Relaxed structures from a DFT study of a Mo vacancy in a stack of amorphous Al2O3 between Mo(110) electrodes

They can include metastable forms and reference structures, such as a clean host or a free molecule. Learned potentials proposed many of the starting structures, and made any amorphous part.

A periodic cell (Al66Mo79O99), relaxed in r2SCAN:
244
Lattice="10.3305 0 0 -0.961 10.8722 0 0.2817 -0.5914 27.2371" pbc="T T T"
Mo 5.887 7.668 0.002
Mo 0.666 9.009 0.006
Mo 8.39 9.589 0.046
Mo 1.358 0.765 0.063
Mo 9.014 1.465 0.096
Mo 3.727 2.849 0.119
Mo 8.823 4.226 0.053
Mo 6.18 4.986 0.127
Mo 0.898 6.189 0.105
Mo 8.635 6.889 0.104
Mo 3.275 8.244 0.059
Mo 5.543 10.585 0.087
Mo 7.868 0.535 2.237
Mo 5.202 1.214 2.229
Mo 2.577 1.856 2.216
Mo -0.045 2.543 2.24
Mo 4.976 3.932 2.218
Mo 2.345 4.567 2.225
Mo -0.263 5.214 2.247
Mo 4.722 6.633 2.244
Mo 2.097 7.257 2.234
Mo 7.119 8.676 2.183
Mo 4.468 9.369 2.209
Mo 1.85 10.012 2.208
Mo 7.616 3.213 2.252
Mo 7.391 5.975 2.25
Mo -0.541 7.963 2.26
Mo -0.778 10.688 2.258
Mo 4.019 0.174 4.468
Mo 1.386 0.829 4.487
Mo 9.068 1.52 4.481
Mo 6.431 2.213 4.467
Mo 3.78 2.877 4.452
Mo 1.151 3.544 4.456
Mo 8.83 4.234 4.48
Mo 6.195 4.923 4.475
Mo 3.556 5.598 4.477
Mo 0.901 6.286 4.48
Mo 8.588 6.969 4.451
Mo 5.94 7.648 4.468
Mo 3.298 8.339 4.476
Mo 0.684 8.985 4.47
Mo 8.355 9.686 4.477
Mo 5.721 10.356 4.459
Mo 7.915 0.501 6.746
Mo 5.255 1.169 6.661
Mo -0.036 2.556 6.736
Mo 7.663 3.264 6.726
Mo 5.024 3.899 6.741
Mo 2.391 4.593 6.666
Mo -0.283 5.279 6.686
Mo 7.388 5.954 6.715
Mo 4.749 6.649 6.675
Mo 2.103 7.332 6.708
Mo 7.148 8.655 6.731
Mo 4.498 9.344 6.694
Mo 1.859 10.034 6.741
Mo -0.732 10.684 6.685
Mo 2.594 1.88 6.752
Mo -0.54 8.017 6.781
Mo 9.237 1.556 8.825
Mo 3.862 2.825 8.843
Mo 3.46 5.552 8.825
Mo 0.922 6.191 8.814
Mo 6.115 7.705 8.839
Mo 3.317 8.257 8.833
Mo 4.046 0.168 8.859
Mo 8.793 4.261 8.914
Mo 6.132 4.997 8.914
Al 8.371 9.746 8.932
Mo 1.43 0.819 9.03
Mo 6.394 2.184 8.986
Mo 1.062 3.702 8.951
Mo 8.676 7.054 8.969
Mo 5.704 10.434 8.974
Mo 0.74 9.076 9.103
O 7.209 3.709 10.165
O 9.82 3.121 10.291
O 2.775 3.92 10.269
O 0.212 7.202 10.389
O 3.884 7.816 10.899
O 4.071 0.004 11.046
Al 7.949 0.291 11.134
O 1.73 1.463 11.066
O 5.407 5.159 11.149
Al 4.34 9.545 11.223
Al 5.167 1.482 11.254
Al 7.907 8.291 11.424
O 0.754 9.471 11.401
Al 4.968 6.713 11.7
Al 6.796 4.303 11.787
Al 2.469 0.089 11.858
Al 2.461 3.102 11.866
O 8.393 1.766 12.018
Al 0.461 7.894 12.041
Al 9.5 3.198 12.207
O 8.461 4.778 12.163
O 6.558 7.405 12.15
O 7.818 9.946 12.225
O 4.004 2.274 12.304
O 0.843 3.603 12.531
O 9.144 7.551 12.647
O 6.074 0.879 12.758
O 3.861 9.495 12.962
O 6.282 3.404 13.209
O 3.039 4.171 13.318
Al 8.755 5.947 13.441
O 4.545 6.88 13.428
O 1.558 7.667 13.494
O 2.778 0.156 13.611
Al 7.445 1.969 13.562
Al 4.686 0.35 13.846
Al 3.309 8.109 13.838
Al 4.571 3.456 13.889
Al 6.248 7.353 13.923
O 8.895 2.996 14.033
Al 7.781 10.097 14.003
Al 1.44 4.322 14.112
O -0.072 5.598 14.248
O 7.34 6.078 14.529
O 6.672 8.866 14.546
O 7.815 0.598 14.704
O 9.376 10.436 14.849
O 4.472 1.983 14.949
Al 1.78 -0.141 15.043
Al 0.97 6.799 15.021
O 5.015 4.856 15.172
O 0.908 3.136 15.263
O 2.197 5.592 15.252
O 4.287 10.414 15.306
O 3.639 7.827 15.565
Al 9.463 3.289 15.708
Al 3.799 6.012 15.771
O 1.62 9.37 15.863
Al 6.878 -0.258 16.048
Al 6.597 5.134 16.075
O 2.002 1.151 16.2
O 7.795 3.778 16.298
Al 3.687 1.57 16.504
Al 9.761 -0.049 16.56
Al 3.436 9.436 16.596
O 0.362 7.114 16.66
O 7.42 9.794 16.751
O 9.687 1.734 16.87
Al 1.323 2.737 17.037
O 6.742 1.12 17.235
O 0.168 4.197 17.233
O 6.462 6.654 17.164
Al 0.782 8.699 17.371
O 4.187 0.246 17.531
O 3.888 6.024 17.496
O 5.121 9.427 17.469
O -0.327 10.061 17.529
O 3.122 2.87 17.619
O 5.789 4.194 17.631
Al 6.624 8.397 17.601
Al 6.876 2.833 17.665
Al 0.309 5.777 17.928
O 2.543 8.653 18.12
Al 5.682 0.244 18.587
Al 5.327 5.611 18.599
Al 9.47 1.924 18.665
Al 3.217 7.07 18.679
O 8.174 3.112 18.932
O 0.776 2.423 19.046
O 1.651 6.299 19.047
O 9.365 5.968 19.066
O 9.314 0.263 19.168
O 5.568 2.096 19.204
Al 4.03 3.019 19.156
O 0.297 8.481 19.154
O 7.278 8.455 19.247
Al -0.568 10.03 19.387
Al 8.3 4.773 19.622
O 4.794 7.187 19.554
O 3.979 4.671 19.748
Al 2.129 9.725 19.683
O 1.844 0.086 19.87
O 6.654 5.435 19.926
O 3.746 10.221 19.912
O 6.912 0.208 20.025
Al 7.376 10.01 20.312
Al 1.59 1.725 20.444
Al 0.856 7.257 20.402
Al 6.364 7.465 20.529
O 3.273 2.205 20.615
Al 6.552 1.828 20.838
O 1.81 8.702 21.065
O 9.04 9.805 21.099
O 9.016 4.551 21.3
Al 3.329 5.175 21.322
Al 4.767 10.054 21.343
O 6.25 9.047 21.39
O 8.129 1.948 21.522
O 5.72 3.32 21.525
O 2.109 6.378 21.587
O -0.364 7.413 21.694
O 0.604 2.095 21.937
Al 6.229 4.987 21.902
O 7.276 6.566 21.933
O 5.44 0.859 22.103
Al 9.335 2.97 22.089
O 4.723 5.927 22.09
Al 8.953 6.113 22.148
Al 4.237 2.506 22.162
O 3.014 3.872 22.5
Al 2.59 7.904 22.471
O 3.963 8.999 22.537
Al -0.411 9.089 22.528
O 1.428 -0.25 23.401
Al 0.739 1.364 23.627
O 6.176 4.708 23.746
O 1.232 8.321 23.709
O 8.455 8.915 23.65
O 9.294 3.518 23.778
O 4.432 2.223 23.934
Al 4.837 6.009 23.919
O 8.93 6.141 23.907
Al 5.54 0.745 23.999
O 5.825 10.267 23.981
O 9.363 0.989 24.088
O 3.393 7.179 24.105
O 5.929 7.421 24.073
Al 2.432 3.988 24.196
Al 7.676 7.372 24.201
Al 4.699 8.804 24.215
Al 7.556 10.321 24.264
O 1.216 5.332 24.419
O 6.751 1.982 24.741
O 1.555 2.535 24.669
Al 1.546 9.906 24.731
O 3.371 10.305 24.719
Al 5.489 3.435 24.847
O 3.939 4.697 24.911
Al 9.802 4.893 24.894
Al 8.507 2.393 24.973
Al 1.768 7.011 24.954
O 7.847 7.482 26.001
O 7.589 10.192 26.032
O 5.005 8.519 26.061
Mo 4.229 -0.322 27.096
Mo 1.373 2.845 27.097
Mo 3.837 5.014 27.14
Mo 6.639 1.733 27.191

A periodic cell (Al66Mo80O99), relaxed in r2SCAN:
245
Lattice="10.3305 0 0 -0.961 10.8722 0 0.2817 -0.5914 27.2371" pbc="T T T"
Mo 1.289 0.756 0.023
Mo 8.77 4.216 0.018
Mo 3.221 8.222 0.012
Mo 8.342 9.574 0
Mo 8.971 1.452 0.057
Mo 3.67 2.835 0.071
Mo 6.133 4.986 0.095
Mo 0.85 6.174 0.068
Mo 8.578 6.881 0.062
Mo 5.5 10.591 0.055
Mo 7.057 8.665 2.132
Mo 7.806 0.523 2.198
Mo 5.131 1.205 2.185
Mo 2.513 1.846 2.163
Mo -0.108 2.533 2.193
Mo 7.555 3.195 2.209
Mo 4.915 3.914 2.174
Mo 2.29 4.551 2.179
Mo -0.323 5.196 2.195
Mo 7.331 5.957 2.206
Mo 4.659 6.617 2.199
Mo 2.032 7.244 2.186
Mo -0.607 7.946 2.203
Mo 4.406 9.355 2.154
Mo 1.792 9.991 2.152
Mo -0.839 10.677 2.207
Mo 3.957 0.16 4.402
Mo 1.321 0.803 4.42
Mo 8.997 1.498 4.438
Mo 6.357 2.201 4.412
Mo 3.706 2.865 4.423
Mo 1.081 3.513 4.395
Mo 8.765 4.217 4.425
Mo 6.117 4.9 4.421
Mo 3.481 5.568 4.412
Mo 0.839 6.243 4.402
Mo 8.513 6.945 4.383
Mo 5.863 7.637 4.411
Mo 3.228 8.31 4.407
Mo 0.606 8.969 4.41
Mo 8.273 9.662 4.432
Mo 5.64 10.343 4.395
Mo 5.179 1.145 6.632
Mo -0.117 2.519 6.646
Mo -0.342 5.215 6.583
Mo 7.304 5.904 6.62
Mo 4.693 6.628 6.612
Mo 2.04 7.272 6.631
Mo -0.576 7.937 6.63
Mo 7.059 8.661 6.633
Mo 4.417 9.322 6.636
Mo 1.78 9.997 6.636
Mo -0.841 10.681 6.634
Mo 7.802 0.496 6.666
Mo 2.516 1.861 6.67
Mo 7.587 3.22 6.661
Mo 4.93 3.88 6.697
Mo 2.275 4.599 6.655
Mo 8.565 6.901 8.673
Mo 5.849 7.583 8.735
Mo 3.263 8.239 8.747
Mo 0.568 9.01 8.722
Mo 3.913 0.121 8.793
Mo 9.164 1.488 8.793
Mo 3.748 2.798 8.815
Mo 3.384 5.516 8.758
Mo 1.359 0.777 8.901
Mo 6.295 2.12 8.936
Mo 0.996 3.61 8.859
Mo 8.813 4.271 8.857
Mo 5.999 4.962 8.881
Mo 8.24 9.636 8.939
Mo 5.668 10.397 8.93
Mo 0.742 6.334 9.122
O 7.197 3.729 9.997
O 2.71 4.034 10.221
O 9.803 3.077 10.274
O 4.213 7.767 10.765
O 1.178 6.785 10.921
O 3.997 -0.227 10.978
Al 7.868 0.473 11.05
O 1.165 0.947 11.044
Al 4.985 1.39 11.149
Al 8.189 7.72 11.084
Al 9.489 10.354 11.099
O 5.464 4.985 11.208
Al 4.416 9.503 11.211
Al 6.875 4.016 11.736
Al 5.165 6.604 11.661
O 3.443 1.928 11.905
O 8.018 2.12 11.897
Al 2.565 3.415 11.867
O 0.58 9.547 11.928
Al 2.544 0.271 11.951
O 6.779 7.273 12.052
Al 9.542 3.2 12.169
O 8.482 4.716 12.172
Al 0.686 7.828 12.22
O 9.1 -0.237 12.301
O 0.931 3.616 12.535
O 9.311 7.382 12.548
O 5.857 1.021 12.753
O 3.965 9.457 12.973
O 6.262 3.467 13.345
O 3.229 4.098 13.381
Al 8.87 5.865 13.437
O 4.751 6.906 13.396
Al 7.381 2.034 13.593
O 2.897 0.175 13.734
O 1.736 7.646 13.674
Al 6.482 7.378 13.815
Al 4.726 0.264 13.892
Al 3.493 8.07 13.893
O 8.992 2.886 13.999
Al 7.892 10.288 14.004
Al 4.732 3.635 14.228
Al 1.542 4.271 14.165
O 0.051 5.537 14.281
O 6.902 8.924 14.309
O 7.499 6.112 14.565
O 7.743 0.661 14.702
O 9.445 10.533 14.922
Al 1.854 -0.122 15.13
O 4.535 2.077 15.073
Al 1.093 6.723 15.087
O 0.982 3.088 15.286
O 5.136 4.992 15.319
O 2.342 5.524 15.308
O 4.343 10.409 15.363
O 3.757 7.839 15.631
Al 9.533 3.24 15.688
Al 3.886 6.074 15.919
O 1.694 9.399 15.962
Al 6.905 -0.165 16.107
Al 6.759 5.264 16.147
O 2.055 1.158 16.31
O 7.88 3.807 16.264
Al 9.809 -0.046 16.619
Al 3.735 1.598 16.585
O 0.465 7.087 16.689
Al 3.483 9.454 16.671
O 7.431 9.822 16.704
O 9.701 1.735 16.891
Al 1.38 2.742 17.099
O 0.252 4.191 17.242
O 6.551 6.76 17.167
O 6.783 1.184 17.283
Al 0.826 8.68 17.416
O 5.17 9.488 17.547
O 4.24 0.268 17.591
Al 6.968 2.899 17.65
O 3.942 6.052 17.623
Al 6.67 8.458 17.645
O -0.303 10.026 17.563
O 3.177 2.909 17.682
O 5.943 4.296 17.685
Al 0.351 5.761 17.959
O 2.589 8.658 18.187
Al 5.732 0.288 18.647
Al 9.503 1.926 18.688
Al 5.342 5.593 18.729
Al 3.247 7.091 18.801
O 8.233 3.133 18.934
O 9.349 5.959 19.016
O 0.819 2.404 19.059
O 1.678 6.279 19.089
O 9.35 0.256 19.165
Al 4.035 2.998 19.241
O 0.278 8.43 19.164
O 5.585 2.126 19.257
O 7.313 8.499 19.296
Al -0.545 9.991 19.415
Al 8.323 4.776 19.65
O 4.84 7.196 19.651
Al 2.201 9.755 19.703
O 4.007 4.658 19.811
O 1.869 0.057 19.89
O 6.684 5.424 20.018
O 3.799 10.266 19.96
O 6.956 0.25 20.068
Al 0.872 7.248 20.419
Al 7.409 10.054 20.354
Al 1.597 1.693 20.474
Al 6.404 7.516 20.594
O 3.276 2.173 20.661
Al 6.551 1.859 20.884
O 1.908 8.64 21
O 9.068 9.832 21.127
O 9.086 4.586 21.301
Al 3.317 5.155 21.378
O 6.293 9.095 21.442
Al 4.796 10.078 21.401
O 8.145 2.012 21.504
O 5.705 3.33 21.584
O 2.086 6.345 21.626
O -0.363 7.437 21.685
O 0.606 2.086 21.942
Al 6.222 5.001 21.948
O 7.292 6.598 21.996
O 5.444 0.878 22.139
Al 9.364 2.999 22.092
O 4.705 5.92 22.131
Al 4.23 2.495 22.212
Al 8.983 6.127 22.168
O 2.99 3.844 22.524
Al 2.603 7.886 22.471
O 3.968 8.991 22.535
Al -0.416 9.09 22.569
O 1.416 -0.25 23.405
Al 0.716 1.353 23.636
O 8.432 8.91 23.643
O 1.207 8.328 23.656
O 9.286 3.523 23.773
O 6.177 4.731 23.783
O 8.939 6.151 23.916
Al 5.516 0.746 24.042
O 4.401 2.217 23.977
Al 4.812 6.017 23.956
O 5.795 10.27 23.975
O 9.333 0.982 24.056
O 3.358 7.184 24.109
O 5.892 7.435 24.064
Al 2.405 3.982 24.22
Al 7.639 7.355 24.155
Al 4.668 8.811 24.221
Al 7.527 10.315 24.243
O 1.192 5.328 24.4
O 6.738 1.99 24.714
O 1.52 2.529 24.675
Al 1.524 9.891 24.738
O 3.343 10.293 24.702
Al 5.48 3.439 24.863
O 3.917 4.696 24.903
Al 9.786 4.888 24.901
Al 1.716 7.016 24.934
Al 8.487 2.389 24.955
O 7.794 7.474 25.961
O 4.961 8.513 26.045
O 7.543 10.188 26.002
Mo 4.186 -0.333 27.085
Mo 1.318 2.836 27.053
Mo 3.786 5.014 27.117
Mo 6.594 1.732 27.165
Mo 6.124 7.07 27.203
Mo 0.893 8.41 27.193
